Relaxed surfaces of CsAlTe2 (I4/mcm)

Miller indices refer to the conventional cell with roughly a = 9.2 Å, c = 6.8 Å. A slab's termination, or an adsorbate's site, needn't be the most stable one. Unless it was free, the lattice is the bulk crystal's, which may come from another functional.

A (101) slab (6 Al, 6 Cs and 12 Te atoms), relaxed in r2SCAN+rVV10:
24
Lattice="7.3325 0 0 1.7209 7.1277 0 0 0 31.4368" pbc="T T F"
Te 2.047 6.003 7.97
Cs 2.671 2.216 8.109
Te 6.211 3.093 9.347
Al 7.427 5.353 9.308
Te 6.203 6.711 11.121
Cs 0.924 0.674 11.375
Al 5.325 4.223 11.586
Te 2.751 3.942 12.041
Te 6.239 3.134 13.803
Al 3.646 2.883 14.323
Cs 8.245 6.461 14.321
Te 2.813 0.425 14.855
Te 2.799 3.993 16.582
Al 1.966 1.535 17.113
Cs 6.42 5.085 17.116
Te 6.705 1.284 17.633
Te 2.86 0.476 19.396
Al 0.286 0.195 19.851
Cs 4.688 3.744 20.062
Te 8.462 4.835 20.316
Te 6.733 1.325 22.09
Al 7.238 6.193 22.129
Cs 2.941 2.202 23.328
Te 5.285 5.542 23.467
